Relaxed structures from a DFT study of Si(CH3)(OC(CF3)(CHC(CF3)(O))) adsorbed on Ru(0001)

They can include metastable forms and reference structures, such as a clean host or a free molecule. Learned potentials proposed many of the starting structures, and made any amorphous part.

A slab (C6F6H4O2Ru100Si), relaxed in rev-vdW-DF2 with the first 50 atoms held:
119
Lattice="13.5531 0 0 -6.7765 11.7373 0 0 0 25" pbc="T T F"
Ru 0 1.565 6
Ru 2.711 1.565 6
Ru 5.421 1.565 6
Ru 8.132 1.565 6
Ru 10.842 1.565 6
Ru -1.355 3.912 6
Ru 1.355 3.912 6
Ru 4.066 3.912 6
Ru 6.777 3.912 6
Ru 9.487 3.912 6
Ru -2.711 6.26 6
Ru 0 6.26 6
Ru 2.711 6.26 6
Ru 5.421 6.26 6
Ru 8.132 6.26 6
Ru -4.066 8.607 6
Ru -1.355 8.607 6
Ru 1.355 8.607 6
Ru 4.066 8.607 6
Ru 6.776 8.607 6
Ru -5.421 10.955 6
Ru -2.711 10.955 6
Ru 0 10.955 6
Ru 2.711 10.955 6
Ru 5.421 10.955 6
Ru 1.355 0.782 8.138
Ru 4.066 0.782 8.138
Ru 6.777 0.782 8.138
Ru 9.487 0.782 8.138
Ru 12.198 0.782 8.138
Ru 0 3.13 8.138
Ru 2.711 3.13 8.138
Ru 5.421 3.13 8.138
Ru 8.132 3.13 8.138
Ru 10.843 3.13 8.138
Ru -1.355 5.477 8.138
Ru 1.355 5.477 8.138
Ru 4.066 5.477 8.138
Ru 6.777 5.477 8.138
Ru 9.487 5.477 8.138
Ru -2.711 7.825 8.138
Ru 0 7.825 8.138
Ru 2.711 7.825 8.138
Ru 5.421 7.825 8.138
Ru 8.132 7.825 8.138
Ru -4.066 10.172 8.138
Ru -1.355 10.172 8.138
Ru 1.355 10.172 8.138
Ru 4.066 10.172 8.138
Ru 6.777 10.172 8.138
Ru 6.787 8.614 10.242
Ru -0.007 1.562 10.277
Ru 2.713 1.554 10.282
Ru 5.423 1.565 10.284
Ru 8.131 1.571 10.273
Ru 10.841 1.569 10.271
Ru -1.359 3.915 10.278
Ru 1.354 3.891 10.251
Ru 4.059 3.914 10.265
Ru 6.774 3.911 10.281
Ru 9.483 3.91 10.274
Ru 5.406 6.249 10.275
Ru -2.715 6.262 10.283
Ru -0.002 6.257 10.267
Ru 2.719 6.258 10.253
Ru 8.131 6.258 10.281
Ru -4.059 8.605 10.277
Ru -1.354 8.606 10.286
Ru 1.352 8.615 10.266
Ru 4.068 8.604 10.288
Ru -5.42 10.961 10.276
Ru -2.707 10.954 10.28
Ru -0.004 10.96 10.277
Ru 2.706 10.951 10.278
Ru 5.422 10.95 10.273
Ru 1.349 0.785 12.34
Ru 4.069 0.767 12.338
Ru 6.781 0.791 12.343
Ru 9.491 0.79 12.337
Ru 12.194 0.779 12.335
Ru -0.022 3.094 12.333
Ru 2.697 3.083 12.323
Ru 5.424 3.121 12.341
Ru 8.131 3.131 12.344
Ru 10.838 3.127 12.338
Ru 1.341 5.427 12.348
Ru -1.382 5.469 12.337
Ru 6.799 5.484 12.343
Ru 9.478 5.475 12.343
Ru -2.731 7.834 12.338
Ru 5.483 7.841 12.35
Ru 8.135 7.825 12.333
Ru -4.063 10.172 12.338
Ru -1.361 10.174 12.342
Ru 1.34 10.232 12.34
Ru 6.791 10.179 12.336
Ru 4.09 5.502 12.428
Ru 0.049 7.839 12.37
Ru 2.642 7.868 12.435
Ru 4.055 10.22 12.355
O 1.362 7.402 14.177
Si 4.259 8.316 14.295
C 2.517 5.201 14.401
C 1.322 6.035 14.377
C 3.9 5.671 14.577
H 2.325 4.178 14.749
F -1.027 6.039 14.927
F 4.734 3.429 14.971
O 4.026 6.921 15.201
C 0.218 5.63 15.345
H 4.324 10.633 15.255
C 4.781 4.734 15.402
F 6.08 5.115 15.373
F 0.147 4.289 15.516
C 4.17 9.615 15.641
H 3.181 9.559 16.122
H 4.946 9.399 16.394
F 0.409 6.192 16.557
F 4.402 4.706 16.701

A slab (C6F6H4O2Ru100Si), relaxed in rev-vdW-DF2 with the first 50 atoms held:
119
Lattice="13.5531 0 0 -6.7765 11.7373 0 0 0 25" pbc="T T F"
Ru 0 1.565 6
Ru 2.711 1.565 6
Ru 5.421 1.565 6
Ru 8.132 1.565 6
Ru 10.842 1.565 6
Ru -1.355 3.912 6
Ru 1.355 3.912 6
Ru 4.066 3.912 6
Ru 6.777 3.912 6
Ru 9.487 3.912 6
Ru -2.711 6.26 6
Ru 0 6.26 6
Ru 2.711 6.26 6
Ru 5.421 6.26 6
Ru 8.132 6.26 6
Ru -4.066 8.607 6
Ru -1.355 8.607 6
Ru 1.355 8.607 6
Ru 4.066 8.607 6
Ru 6.776 8.607 6
Ru -5.421 10.955 6
Ru -2.711 10.955 6
Ru 0 10.955 6
Ru 2.711 10.955 6
Ru 5.421 10.955 6
Ru 1.355 0.782 8.138
Ru 4.066 0.782 8.138
Ru 6.777 0.782 8.138
Ru 9.487 0.782 8.138
Ru 12.198 0.782 8.138
Ru 0 3.13 8.138
Ru 2.711 3.13 8.138
Ru 5.421 3.13 8.138
Ru 8.132 3.13 8.138
Ru 10.843 3.13 8.138
Ru -1.355 5.477 8.138
Ru 1.355 5.477 8.138
Ru 4.066 5.477 8.138
Ru 6.777 5.477 8.138
Ru 9.487 5.477 8.138
Ru -2.711 7.825 8.138
Ru 0 7.825 8.138
Ru 2.711 7.825 8.138
Ru 5.421 7.825 8.138
Ru 8.132 7.825 8.138
Ru -4.066 10.172 8.138
Ru -1.355 10.172 8.138
Ru 1.355 10.172 8.138
Ru 4.066 10.172 8.138
Ru 6.777 10.172 8.138
Ru 8.132 6.247 10.25
Ru -4.055 8.624 10.248
Ru -0.006 1.562 10.265
Ru 2.709 1.564 10.272
Ru 5.424 1.558 10.275
Ru 8.131 1.567 10.28
Ru 10.839 1.569 10.275
Ru -1.361 3.912 10.274
Ru 1.349 3.919 10.277
Ru 4.068 3.91 10.274
Ru 6.772 3.919 10.27
Ru 9.483 3.908 10.28
Ru -2.707 6.26 10.273
Ru -0.002 6.26 10.279
Ru 2.712 6.257 10.286
Ru 5.412 6.252 10.284
Ru -1.347 8.608 10.272
Ru 1.357 8.607 10.282
Ru 4.058 8.613 10.287
Ru 6.779 8.613 10.27
Ru -5.42 10.953 10.263
Ru -2.705 10.966 10.286
Ru 0.002 10.953 10.279
Ru 2.706 10.961 10.279
Ru 5.412 10.96 10.251
Ru 1.345 0.761 12.327
Ru 4.061 0.751 12.333
Ru 6.792 0.762 12.335
Ru 9.482 0.792 12.345
Ru 12.205 0.781 12.339
Ru -0.023 3.124 12.328
Ru 2.653 3.11 12.323
Ru 8.15 3.134 12.34
Ru 10.835 3.131 12.344
Ru -1.362 5.476 12.341
Ru 1.319 5.489 12.339
Ru 9.499 5.475 12.336
Ru -2.7 7.826 12.333
Ru 0.003 7.828 12.342
Ru 2.686 7.843 12.339
Ru 8.228 7.814 12.326
Ru -4.053 10.184 12.343
Ru -1.352 10.164 12.338
Ru 1.359 10.17 12.346
Ru 4.045 10.196 12.338
Ru 5.425 3.115 12.358
Ru 6.777 5.543 12.402
Ru 5.423 7.845 12.351
Ru 6.757 10.219 12.378
Ru 4.018 5.449 12.479
Si 7.261 8.817 14.247
O 5.073 3.259 14.342
C 6.166 6.146 14.414
C 4.306 4.333 14.533
C 4.749 5.683 14.541
O 6.005 7.601 14.495
F 2.426 2.905 14.935
H 4.102 6.385 15.078
C 3.087 4.016 15.402
F 2.184 5.018 15.475
F 8.299 6.285 15.517
F 7.245 4.376 15.612
C 7.064 5.708 15.576
H -5.111 10.227 15.882
C 7.694 9.427 15.96
H 6.788 9.834 16.435
H 8.087 8.612 16.584
F 3.479 3.726 16.66
F 6.53 6.079 16.776

A slab (C6F6H4O2Ru100Si), relaxed in rev-vdW-DF2 with the first 50 atoms held:
119
Lattice="13.5531 0 0 -6.7765 11.7373 0 0 0 25" pbc="T T F"
Ru 0 1.565 6
Ru 2.711 1.565 6
Ru 5.421 1.565 6
Ru 8.132 1.565 6
Ru 10.842 1.565 6
Ru -1.355 3.912 6
Ru 1.355 3.912 6
Ru 4.066 3.912 6
Ru 6.777 3.912 6
Ru 9.487 3.912 6
Ru -2.711 6.26 6
Ru 0 6.26 6
Ru 2.711 6.26 6
Ru 5.421 6.26 6
Ru 8.132 6.26 6
Ru -4.066 8.607 6
Ru -1.355 8.607 6
Ru 1.355 8.607 6
Ru 4.066 8.607 6
Ru 6.776 8.607 6
Ru -5.421 10.955 6
Ru -2.711 10.955 6
Ru 0 10.955 6
Ru 2.711 10.955 6
Ru 5.421 10.955 6
Ru 1.355 0.782 8.138
Ru 4.066 0.782 8.138
Ru 6.777 0.782 8.138
Ru 9.487 0.782 8.138
Ru 12.198 0.782 8.138
Ru 0 3.13 8.138
Ru 2.711 3.13 8.138
Ru 5.421 3.13 8.138
Ru 8.132 3.13 8.138
Ru 10.843 3.13 8.138
Ru -1.355 5.477 8.138
Ru 1.355 5.477 8.138
Ru 4.066 5.477 8.138
Ru 6.777 5.477 8.138
Ru 9.487 5.477 8.138
Ru -2.711 7.825 8.138
Ru 0 7.825 8.138
Ru 2.711 7.825 8.138
Ru 5.421 7.825 8.138
Ru 8.132 7.825 8.138
Ru -4.066 10.172 8.138
Ru -1.355 10.172 8.138
Ru 1.355 10.172 8.138
Ru 4.066 10.172 8.138
Ru 6.777 10.172 8.138
Ru 4.068 8.615 10.243
Ru 6.781 8.602 10.239
Ru 0 1.564 10.271
Ru 2.716 1.57 10.283
Ru 5.425 1.566 10.283
Ru 8.128 1.568 10.279
Ru 10.835 1.569 10.253
Ru -1.359 3.911 10.274
Ru 1.356 3.914 10.276
Ru 4.062 3.913 10.279
Ru 6.776 3.913 10.283
Ru 9.488 3.915 10.276
Ru 2.707 6.246 10.285
Ru -2.712 6.259 10.276
Ru 0 6.261 10.276
Ru 5.415 6.262 10.282
Ru 8.134 6.256 10.283
Ru -4.065 8.605 10.275
Ru -1.357 8.604 10.275
Ru 1.336 8.613 10.271
Ru -5.42 10.966 10.263
Ru -2.702 10.954 10.276
Ru -0.007 10.962 10.284
Ru 2.717 10.96 10.277
Ru 5.419 10.954 10.266
Ru 1.379 0.793 12.345
Ru 4.069 0.775 12.339
Ru 6.775 0.798 12.344
Ru 9.487 0.802 12.334
Ru -0.004 3.125 12.341
Ru 2.7 3.125 12.339
Ru 5.43 3.107 12.336
Ru 8.139 3.124 12.343
Ru 10.851 3.128 12.341
Ru -1.349 5.475 12.338
Ru 1.333 5.463 12.339
Ru 6.816 5.467 12.338
Ru 9.496 5.469 12.345
Ru -2.716 7.826 12.342
Ru -0.016 7.814 12.332
Ru 2.658 7.817 12.327
Ru 8.158 7.838 12.333
Ru -4.062 10.171 12.335
Ru -1.364 10.17 12.34
Ru 1.324 10.187 12.337
Ru 6.838 10.162 12.341
Ru 12.196 0.804 12.389
Ru 4.075 5.485 12.399
Ru 5.437 7.817 12.394
Ru 4.046 10.173 12.406
C 4.066 8.331 14.172
O 4.435 5.965 14.339
H 3.004 7.901 14.261
Si 6.21 11.36 14.34
C 4.992 7.2 14.42
C 4.066 9.78 14.526
F 1.647 9.825 14.841
O 5.173 10.316 15.183
H 1.299 0.909 15.374
F 6.798 6.07 15.448
F 6.963 8.239 15.397
C 2.866 10.23 15.364
C 6.078 7.221 15.502
F 2.808 11.572 15.475
C 0.485 0.27 15.747
H -5.858 11.16 16.301
H -0.14 0.859 16.437
F 2.91 9.717 16.611
F 5.52 7.293 16.735

A slab (C6F6H4O2Ru100Si), relaxed in rev-vdW-DF2 with the first 50 atoms held:
119
Lattice="13.5531 0 0 -6.7765 11.7373 0 0 0 25" pbc="T T F"
Ru 0 1.565 6
Ru 2.711 1.565 6
Ru 5.421 1.565 6
Ru 8.132 1.565 6
Ru 10.842 1.565 6
Ru -1.355 3.912 6
Ru 1.355 3.912 6
Ru 4.066 3.912 6
Ru 6.777 3.912 6
Ru 9.487 3.912 6
Ru -2.711 6.26 6
Ru 0 6.26 6
Ru 2.711 6.26 6
Ru 5.421 6.26 6
Ru 8.132 6.26 6
Ru -4.066 8.607 6
Ru -1.355 8.607 6
Ru 1.355 8.607 6
Ru 4.066 8.607 6
Ru 6.776 8.607 6
Ru -5.421 10.955 6
Ru -2.711 10.955 6
Ru 0 10.955 6
Ru 2.711 10.955 6
Ru 5.421 10.955 6
Ru 1.355 0.782 8.138
Ru 4.066 0.782 8.138
Ru 6.777 0.782 8.138
Ru 9.487 0.782 8.138
Ru 12.198 0.782 8.138
Ru 0 3.13 8.138
Ru 2.711 3.13 8.138
Ru 5.421 3.13 8.138
Ru 8.132 3.13 8.138
Ru 10.843 3.13 8.138
Ru -1.355 5.477 8.138
Ru 1.355 5.477 8.138
Ru 4.066 5.477 8.138
Ru 6.777 5.477 8.138
Ru 9.487 5.477 8.138
Ru -2.711 7.825 8.138
Ru 0 7.825 8.138
Ru 2.711 7.825 8.138
Ru 5.421 7.825 8.138
Ru 8.132 7.825 8.138
Ru -4.066 10.172 8.138
Ru -1.355 10.172 8.138
Ru 1.355 10.172 8.138
Ru 4.066 10.172 8.138
Ru 6.777 10.172 8.138
Ru -0.003 6.249 10.238
Ru 0.001 1.562 10.281
Ru 2.696 1.568 10.278
Ru 5.421 1.571 10.278
Ru 8.139 1.57 10.28
Ru 10.842 1.568 10.274
Ru -1.357 3.902 10.274
Ru 1.356 3.913 10.275
Ru 4.065 3.916 10.268
Ru 6.772 3.917 10.274
Ru 9.483 3.915 10.286
Ru -2.704 6.252 10.273
Ru 2.705 6.258 10.275
Ru 5.418 6.257 10.268
Ru 8.127 6.259 10.273
Ru -4.068 8.612 10.28
Ru -1.361 8.619 10.255
Ru 1.349 8.616 10.274
Ru 4.062 8.611 10.278
Ru 6.772 8.614 10.28
Ru -5.415 10.948 10.289
Ru 0.007 10.95 10.268
Ru -2.726 10.956 10.286
Ru 2.715 10.958 10.252
Ru 5.423 10.955 10.281
Ru 1.334 0.799 12.341
Ru 4.039 0.837 12.326
Ru 6.818 0.799 12.333
Ru 9.494 0.78 12.333
Ru 12.194 0.786 12.34
Ru 0.002 3.123 12.341
Ru 8.129 3.146 12.339
Ru 10.844 3.126 12.34
Ru 2.7 3.154 12.335
Ru 5.422 3.155 12.325
Ru 9.49 5.446 12.328
Ru -1.339 5.458 12.327
Ru 1.352 5.48 12.336
Ru 4.063 5.482 12.34
Ru 6.767 5.465 12.333
Ru -2.71 7.8 12.349
Ru 0.002 7.802 12.338
Ru 2.722 7.816 12.344
Ru 5.397 7.819 12.331
Ru 8.078 7.814 12.33
Ru 4.066 10.17 12.34
Ru 6.743 10.187 12.343
Ru 1.37 10.167 12.393
Ru -1.362 10.258 12.378
Ru -4.076 10.143 12.52
O -3.07 7.89 14.335
Si 0.474 8.973 14.359
C -3.762 9.017 14.54
C -1.687 10.527 14.503
C -3.168 10.308 14.574
F 4.51 1.115 14.815
F 6.647 0.601 14.93
F 7.816 7.735 14.953
H -3.759 11.074 15.086
C 5.393 0.119 15.196
O -0.864 9.596 15.188
H 2.392 7.793 15.419
C -4.986 8.787 15.423
F 7.748 9.858 15.515
C 1.513 8.342 15.785
H 0.906 7.671 16.413
H 1.853 9.187 16.405
F 5.294 0.038 16.533
F -4.607 8.453 16.674
